Relaxed structures: Fm-3m Ba2MgWO6(111) on P63/mmc MoSe2(0001)

2 cells of Ba2MgWO6(111) on 6 of MoSe2(0001), with [1-10] along [1-100]; the film is strained by +0.4% and +0.4% in the plane and −0.1% along its normal. The learned potential PET-MAD placed the film on the substrate, for up to three pairs of terminations. DFT then relaxed up to 6 Å on each side of the interface, with the rest of the substrate held and the rest of the film rigid, and the same atoms of each slab alone.

The interface (16 Ba, 8 Mg, 24 Mo, 48 O, 48 Se and 8 W atoms), relaxed in r2SCAN+rVV10:
152
Lattice="0 5.733 0 -9.9299 0 0 0 0 57.6" pbc="T T F"
Se -8.27 0.955 7.266
Se -4.96 0.955 7.266
Se -1.65 0.955 7.266
Se -9.925 3.822 7.266
Se -6.615 3.822 7.266
Se -3.305 3.822 7.266
Mo -9.927 1.91 8.921
Mo -6.617 1.91 8.921
Mo -3.307 1.91 8.921
Mo -8.272 4.777 8.921
Mo -4.962 4.777 8.921
Mo -1.652 4.777 8.921
Se -8.273 0.954 10.57
Se -4.963 0.954 10.57
Se -1.653 0.954 10.57
Se -9.928 3.821 10.57
Se -6.617 3.821 10.57
Se -3.308 3.821 10.57
Se -6.62 1.911 13.855
Se -3.31 1.911 13.855
Se 0 1.911 13.855
Se -8.275 4.777 13.855
Se -4.965 4.777 13.855
Se -1.655 4.777 13.855
Mo -8.275 0.956 15.514
Mo -4.965 0.956 15.514
Mo -1.655 0.956 15.514
Mo -6.62 3.822 15.514
Mo -3.31 3.822 15.514
Mo 0 3.822 15.514
Se -6.62 1.911 17.173
Se -3.31 1.911 17.173
Se 0 1.911 17.173
Se -8.275 4.777 17.173
Se -4.965 4.777 17.173
Se -1.655 4.777 17.173
Se -8.275 0.956 20.418
Se -4.965 0.956 20.418
Se -1.655 0.956 20.418
Se -6.62 3.822 20.418
Se -3.31 3.822 20.418
Se 0 3.822 20.418
Mo -6.62 1.911 22.077
Mo -3.31 1.911 22.077
Mo 0 1.911 22.077
Mo -8.275 4.777 22.077
Mo -4.965 4.777 22.077
Mo -1.655 4.777 22.077
Se -8.275 0.956 23.736
Se -4.965 0.956 23.736
Se -1.655 0.956 23.736
Se -6.62 3.822 23.736
Se -3.31 3.822 23.736
Se 0 3.822 23.736
Se -6.615 1.916 26.99
Se -3.308 1.913 26.988
Se -0.004 1.913 26.986
Se -8.272 4.783 26.986
Se -4.963 4.773 26.987
Se -1.666 4.781 26.984
Mo -4.956 0.948 28.638
Mo -8.274 0.96 28.639
Mo -1.661 0.951 28.647
Mo -0.01 3.834 28.632
Mo -6.615 3.83 28.65
Mo -3.312 3.822 28.653
Se -6.602 1.914 30.292
Se -3.304 1.91 30.309
Se -0.014 1.925 30.289
Se -8.283 4.772 30.294
Se -4.961 4.774 30.315
Se -1.664 4.783 30.311
Mg -8.273 0.975 32.645
O -0.05 0.86 33.412
Ba -4.845 0.961 33.446
O -7.542 2.548 33.361
O -5.1 3.713 33.422
O -7.308 5.281 33.388
O -2.353 2.318 33.469
Ba -0.124 3.818 33.529
O -2.471 5.352 33.492
W -1.684 0.946 34.497
W -6.588 3.831 34.479
O -5.888 2.418 35.607
O -8.21 3.867 35.614
O -5.799 5.176 35.618
O -3.243 0.988 35.662
O -0.807 2.31 35.66
Ba -3.294 3.816 35.653
O -0.858 5.304 35.673
Ba -8.297 0.958 35.79
Mg -4.957 0.953 36.876
Mg 0 3.821 36.863
Ba -1.653 0.955 38.037
Ba -6.618 3.821 38.037
O -6.705 0.949 38.081
O -9.06 2.324 38.084
O -4.09 2.453 38.086
O -1.74 3.816 38.081
O -4.095 5.19 38.084
O -9.055 5.32 38.086
W -8.273 0.954 39.2
W -3.308 3.821 39.2
O -9.839 0.959 40.319
O -7.496 2.323 40.317
O -2.519 2.451 40.315
O -4.874 3.825 40.319
O -2.531 5.189 40.317
O -7.484 5.317 40.315
Ba -4.964 0.955 40.364
Ba 0.001 3.821 40.364
Mg -1.653 0.954 41.531
Mg -6.618 3.821 41.531
O -3.395 0.949 42.741
Ba -8.273 0.955 42.697
O -5.75 2.324 42.744
O -0.78 2.453 42.747
O -8.36 3.816 42.741
Ba -3.308 3.821 42.697
O -0.785 5.19 42.744
O -5.745 5.32 42.747
W -4.963 0.954 43.861
W -9.928 3.821 43.861
O -6.529 0.959 44.98
Ba -1.654 0.955 45.024
O -4.186 2.323 44.978
O -9.139 2.451 44.975
Ba -6.619 3.821 45.024
O -1.564 3.825 44.98
O -9.151 5.189 44.978
O -4.174 5.317 44.975
Mg -8.276 0.955 46.21
Mg -3.313 3.821 46.196
Ba -9.908 3.822 47.242
Ba -4.973 0.956 47.408
O -7.456 2.454 47.402
O -5.032 3.822 47.386
O -7.458 5.185 47.399
O -0.056 0.955 47.483
O -2.414 2.341 47.458
O -2.412 5.296 47.466
W -6.582 3.822 48.546
W -1.699 0.956 48.596
O -5.849 2.47 49.549
Ba -8.108 0.956 49.555
O -3.215 0.958 49.602
O -5.854 5.175 49.551
O -8.188 3.817 49.699
Ba -3.465 3.823 49.669
O -0.883 2.304 49.758
O -0.878 5.346 49.76
Mg 0 3.824 50.313

The strained slab of Fm-3m Ba2MgWO6(111) alone (16 Ba, 8 Mg, 48 O and 8 W atoms), relaxed in r2SCAN+rVV10:
80
Lattice="0 5.733 0 -9.9299 0 0 0 0 30.72" pbc="T T F"
Mg -8.271 0.955 6.553
O -7.394 2.469 7.143
O -7.39 5.175 7.139
Ba -4.821 0.958 7.236
O -0.072 0.953 7.196
O -2.416 2.309 7.337
O -5.057 3.818 7.29
O -2.419 5.335 7.339
Ba -0.146 3.822 7.351
W -1.691 0.955 8.338
W -6.571 3.823 8.296
O -5.857 2.433 9.434
O -8.212 3.824 9.412
O -5.855 5.212 9.431
O -3.242 0.957 9.505
O -0.813 2.321 9.494
Ba -3.296 3.823 9.492
O -0.814 5.323 9.496
Ba -8.293 0.957 9.636
Mg -4.957 0.956 10.7
Mg -9.924 3.822 10.685
O -6.702 0.952 11.912
Ba -1.65 0.957 11.868
O -9.056 2.326 11.915
O -4.087 2.456 11.917
Ba -6.615 3.824 11.868
O -1.737 3.818 11.912
O -4.091 5.193 11.915
O -9.052 5.322 11.917
W -8.27 0.957 13.031
W -3.305 3.823 13.031
O -7.493 2.325 14.148
O -2.516 2.453 14.145
O -2.528 5.192 14.148
O -7.481 5.32 14.145
O -9.836 0.961 14.15
Ba -4.961 0.957 14.195
Ba -9.926 3.824 14.195
O -4.871 3.828 14.15
Mg -1.649 0.957 15.361
Mg -6.614 3.824 15.361
Ba -8.27 0.957 16.528
Ba -3.305 3.824 16.528
O -3.392 0.952 16.572
O -5.746 2.326 16.575
O -0.777 2.456 16.577
O -8.357 3.818 16.572
O -0.781 5.193 16.575
O -5.742 5.322 16.577
W -4.96 0.957 17.692
W -9.925 3.823 17.692
O -6.526 0.961 18.811
O -4.183 2.325 18.809
O -9.136 2.453 18.806
O -1.561 3.828 18.811
O -9.148 5.192 18.809
O -4.171 5.32 18.806
Ba -1.651 0.957 18.855
Ba -6.616 3.824 18.855
Mg -8.273 0.958 20.041
Mg -3.309 3.824 20.027
Ba -9.904 3.825 21.073
Ba -4.969 0.959 21.238
O -7.453 2.456 21.233
O -5.028 3.824 21.217
O -7.455 5.187 21.229
O -0.053 0.957 21.313
O -2.41 2.344 21.289
O -2.409 5.299 21.297
W -1.695 0.959 22.426
W -6.579 3.825 22.377
Ba -8.105 0.959 23.386
O -3.211 0.96 23.433
O -5.846 2.473 23.38
O -5.851 5.177 23.382
O -8.185 3.82 23.529
Ba -3.462 3.825 23.5
O -0.879 2.307 23.588
O -0.875 5.348 23.59
Mg -9.926 3.827 24.144
